Relaxed structures: Fm-3m Fe3Si(111) on R-3m MgAl2Se4(0001)

1 cell of Fe3Si(111) on 1 of MgAl2Se4(0001), with [01-1] along [1-210]; the film is strained by −2.3% and −2.3% in the plane and +2.5% along its normal. The learned potential PET-MAD placed the film on the substrate, for up to three pairs of terminations. DFT then relaxed up to 6 Å on each side of the interface, with the rest of the substrate held and the rest of the film rigid, and the same atoms of each slab alone.

The interface (4 Al, 12 Fe, 2 Mg, 8 Se and 4 Si atoms), relaxed in r2SCAN+rVV10:
30
Lattice="3.8742 0 0 -1.9371 3.3551 0 0 0 50.4" pbc="T T F"
Se 1.94 1.104 7.039
Al 0.003 2.222 8.098
Se 0.001 2.236 10.382
Mg 1.937 1.118 11.816
Se 0 0 13.248
Al 0 0 15.533
Se 1.937 1.118 16.585
Se 0 0 19.904
Al 1.937 1.118 20.956
Se 1.937 1.118 23.241
Mg 0 0 24.673
Se 0.002 2.236 26.111
Al -0.21 2.359 28.385
Se 3.711 0.096 29.399
Fe 0.403 2.005 31.029
Fe -1.566 3.142 31.878
Fe 2.295 0.913 32.57
Si 0.34 2.042 33.498
Fe -1.609 3.167 34.273
Fe 2.267 0.929 35.102
Fe 0.325 2.05 35.948
Si -1.615 3.17 36.729
Fe 2.26 0.933 37.559
Fe 0.323 2.052 38.389
Fe -1.615 3.17 39.219
Si 2.26 0.933 40.049
Fe 0.323 2.052 40.879
Fe -1.615 3.17 41.709
Fe 2.26 0.933 42.539
Si 0.323 2.052 43.37

The strained slab of Fm-3m Fe3Si(111) alone (12 Fe and 4 Si atoms), relaxed in r2SCAN+rVV10:
16
Lattice="3.8742 0 0 -1.9371 3.3551 0 0 0 25.6" pbc="T T F"
Fe 0.374 2.023 6.607
Fe -1.554 3.147 7.54
Fe 2.321 0.909 8.157
Si 0.375 2.024 9.166
Fe -1.567 3.141 9.93
Fe 2.31 0.906 10.746
Fe 0.372 2.024 11.599
Si -1.571 3.145 12.385
Fe 2.304 0.909 13.215
Fe 0.367 2.027 14.045
Fe -1.571 3.145 14.875
Si 2.304 0.909 15.705
Fe 0.367 2.027 16.535
Fe -1.571 3.145 17.366
Fe 2.304 0.909 18.196
Si 0.367 2.027 19.026

The interface (4 Al, 12 Fe, 2 Mg, 8 Se and 4 Si atoms), relaxed in r2SCAN+rVV10:
30
Lattice="3.8742 0 0 -1.9371 3.3551 0 0 0 50.4" pbc="T T F"
Se 1.94 1.104 7.045
Al 0.003 2.222 8.104
Se 0.001 2.236 10.388
Mg 1.937 1.118 11.822
Se 0 0 13.254
Al 0 0 15.539
Se 1.937 1.118 16.591
Se 0 0 19.91
Al 1.937 1.118 20.962
Se 1.937 1.118 23.247
Mg 0 0 24.679
Se -0.001 2.237 26.1
Al 0.248 2.384 28.362
Se 0.197 0.116 29.34
Fe -0.479 1.968 31.041
Fe 1.449 3.082 31.765
Si 1.458 0.85 32.656
Fe -0.484 1.967 33.384
Fe 1.449 3.083 34.266
Fe 1.441 0.843 35.09
Si -0.5 1.962 35.878
Fe 1.437 3.082 36.713
Fe 1.437 0.845 37.543
Fe -0.5 1.964 38.373
Si 1.437 3.082 39.203
Fe 1.437 0.845 40.033
Fe -0.5 1.964 40.863
Fe 1.437 3.082 41.693
Si 1.437 0.845 42.523
Fe -0.5 1.964 43.353

The strained slab of Fm-3m Fe3Si(111) alone (12 Fe and 4 Si atoms), relaxed in r2SCAN+rVV10:
16
Lattice="3.8742 0 0 -1.9371 3.3551 0 0 0 25.6" pbc="T T F"
Fe -0.495 1.956 6.719
Fe 1.442 3.075 7.539
Si 1.443 0.837 8.288
Fe -0.495 1.956 9.075
Fe 1.442 3.074 9.956
Fe 1.441 0.839 10.763
Si -0.497 1.958 11.555
Fe 1.439 3.077 12.385
Fe 1.439 0.84 13.215
Fe -0.498 1.958 14.045
Si 1.439 3.077 14.875
Fe 1.439 0.84 15.705
Fe -0.498 1.958 16.535
Fe 1.439 3.077 17.366
Si 1.439 0.84 18.196
Fe -0.498 1.958 19.026

The interface (4 Al, 12 Fe, 2 Mg, 8 Se and 4 Si atoms), relaxed in r2SCAN+rVV10:
30
Lattice="3.8742 0 0 -1.9371 3.3551 0 0 0 51.84" pbc="T T F"
Se 1.94 1.104 6.75
Al 0.003 2.222 7.809
Se 0.001 2.236 10.093
Mg 1.937 1.118 11.527
Se 0 0 12.959
Al 0 0 15.244
Se 1.937 1.118 16.296
Se 0 0 19.614
Al 1.937 1.118 20.666
Se 1.937 1.118 22.951
Mg 0 0 24.384
Se -0.002 2.238 25.824
Al -0.01 2.242 28.112
Se 3.864 0.005 29.169
Si 3.762 0.041 32.827
Fe 1.823 1.161 33.385
Fe -0.115 2.28 34.231
Fe 3.759 0.043 35.173
Si 1.821 1.162 35.933
Fe -0.117 2.281 36.755
Fe 3.756 0.045 37.603
Fe 1.818 1.164 38.402
Si -0.119 2.282 39.233
Fe 3.755 0.046 40.063
Fe 1.818 1.164 40.893
Fe -0.119 2.282 41.723
Si 3.755 0.046 42.553
Fe 1.818 1.164 43.383
Fe -0.119 2.282 44.213
Fe 3.755 0.046 45.043

The strained slab of Fm-3m Fe3Si(111) alone (12 Fe and 4 Si atoms), relaxed in r2SCAN+rVV10:
16
Lattice="3.8742 0 0 -1.9371 3.3551 0 0 0 25.6" pbc="T T F"
Si 3.766 0.039 6.799
Fe 1.826 1.159 7.353
Fe -0.112 2.279 8.212
Fe 3.763 0.041 9.148
Si 1.824 1.161 9.906
Fe -0.113 2.279 10.737
Fe 3.759 0.043 11.582
Fe 1.822 1.162 12.385
Si -0.115 2.28 13.215
Fe 3.759 0.044 14.045
Fe 1.822 1.162 14.875
Fe -0.115 2.28 15.705
Si 3.759 0.044 16.535
Fe 1.822 1.162 17.366
Fe -0.115 2.28 18.196
Fe 3.759 0.044 19.026
